Relaxed crystal structures

TlMoF6 (C2/m), relaxed in r2SCAN+U:
{"group": "C2/m", "cell": {"a": 6.873, "b": 7.851, "c": 5.02, "beta": 101.11}, "sites": [["Tl", "2a", 0, 0, 0], ["Mo", "2d", 0, 0.5, 0.5], ["F", "4i", 0.2395, 0, 0.5815], ["F", "8j", 0.0846, 0.3279, 0.7568]]}

NaTl2MoF6 (Fm-3m), relaxed in r2SCAN+U:
{"group": "Fm-3m", "cell": {"a": 8.615}, "sites": [["Mo", "4a", 0, 0, 0], ["Na", "4b", 0.5, 0.5, 0.5], ["Tl", "8c", 0.25, 0.25, 0.25], ["F", "24e", 0.2395, 0, 0]]}

Li2MoF6 (P42/mnm), relaxed in r2SCAN+U:
{"group": "P4_2/mnm", "cell": {"a": 4.647, "c": 9.218}, "sites": [["Mo", "2a", 0, 0, 0], ["Li", "4e", 0, 0, 0.3355], ["F", "4f", 0.2969, 0.2969, 0], ["F", "8j", 0.3053, 0.3053, 0.3366]]}

MoF3 (R-3c), relaxed in r2SCAN+U:
{"group": "R-3c", "cell": {"a": 5.188, "c": 14.615}, "sites": [["Mo", "6b", 0, 0, 0], ["F", "18e", 0.6406, 0, 0.25]]}

NbMoF8 (Cmmm), relaxed in r2SCAN+U:
{"group": "Cmmm", "cell": {"a": 5.746, "b": 7.751, "c": 5.752}, "sites": [["Nb", "2a", 0, 0, 0], ["Mo", "2c", 0.5, 0, 0.5], ["F", "4i", 0, 0.2404, 0], ["F", "4j", 0, 0.2453, 0.5], ["F", "8o", 0.2429, 0, 0.2327]]}

MoSbF8 (C2/m), relaxed in r2SCAN+U:
{"group": "C2/m", "cell": {"a": 9.445, "b": 5.934, "c": 4.8, "beta": 94.23}, "sites": [["Mo", "2a", 0, 0, 0], ["Sb", "2d", 0, 0.5, 0.5], ["F", "4i", 0.1484, 0, 0.7353], ["F", "4i", 0.3354, 0, 0.2662], ["F", "8j", 0.0783, 0.2757, 0.2612]]}

ScMoF6 (R-3), relaxed in r2SCAN+U:
{"group": "R-3", "cell": {"a": 5.393, "c": 14.247}, "sites": [["Mo", "3a", 0, 0, 0], ["Sc", "3b", 0, 0, 0.5], ["F", "18f", 0.0629, 0.3372, 0.0845]]}

AgZnMo2F16 (I4/m), relaxed in r2SCAN+U:
{"group": "I4/m", "cell": {"a": 5.44, "c": 24.734}, "sites": [["Ag", "2a", 0, 0, 0], ["Zn", "2b", 0, 0, 0.5], ["Mo", "4e", 0, 0, 0.332], ["F", "8h", 0.3183, 0.1981, 0], ["F", "4e", 0, 0, 0.4075], ["F", "4e", 0, 0, 0.2582], ["F", "16i", 0.2911, 0.1687, 0.3331]]}

AgHgMo2F16 (P-1), relaxed in r2SCAN+U:
{"group": "P-1", "cell": {"a": 4.457, "b": 5.753, "c": 12.704, "alpha": 85.35, "beta": 87.02, "gamma": 84.28}, "sites": [["Ag", "1a", 0, 0, 0], ["Hg", "1e", 0.5, 0.5, 0], ["Mo", "2i", 0.7531, 0.2647, 0.3321], ["F", "2i", 0.0334, 0.3053, 0.0662], ["F", "2i", 0.6063, 0.1847, 0.9301], ["F", "2i", 0.5314, 0.2869, 0.213], ["F", "2i", 0.9681, 0.2453, 0.4518], ["F", "2i", -0.0378, 0.5047, 0.2743], ["F", "2i", 0.0246, 0.048, 0.2735], ["F", "2i", 0.4745, 0.4779, 0.3908], ["F", "2i", 0.5376, 0.0263, 0.3887]]}

AgCdMo2F16 (P-1), relaxed in r2SCAN+U:
{"group": "P-1", "cell": {"a": 4.767, "b": 5.674, "c": 11.82, "alpha": 84.81, "beta": 86.11, "gamma": 89.5}, "sites": [["Ag", "1a", 0, 0, 0], ["Cd", "1e", 0.5, 0.5, 0], ["Mo", "2i", 0.7809, 0.316, 0.3404], ["F", "2i", 0.1251, 0.3036, 0.0661], ["F", "2i", 0.6671, 0.1885, 0.9302], ["F", "2i", 0.6311, 0.3796, 0.2004], ["F", "2i", 0.9213, 0.2552, 0.48], ["F", "2i", 0.0887, 0.4932, 0.2903], ["F", "2i", -0.0548, 0.0495, 0.2906], ["F", "2i", 0.6057, 0.5826, 0.3872], ["F", "2i", 0.4667, 0.1435, 0.3911]]}

NaMoF6 (C2/m), relaxed in r2SCAN+U:
{"group": "C2/m", "cell": {"a": 9.697, "b": 5.972, "c": 5.563, "beta": 124.59}, "sites": [["Na", "2a", 0, 0, 0], ["Mo", "2d", 0, 0.5, 0.5], ["F", "4i", 0.2731, 0, 0.1678], ["F", "8j", 0.0501, 0.2722, 0.3279]]}

MoF3 (R-3c), relaxed in HSE06:
{"group": "R-3c", "cell": {"a": 5.547, "c": 14.17}, "sites": [["Mo", "6b", 0, 0, 0], ["F", "18e", 0.5845, 0, 0.25]]}
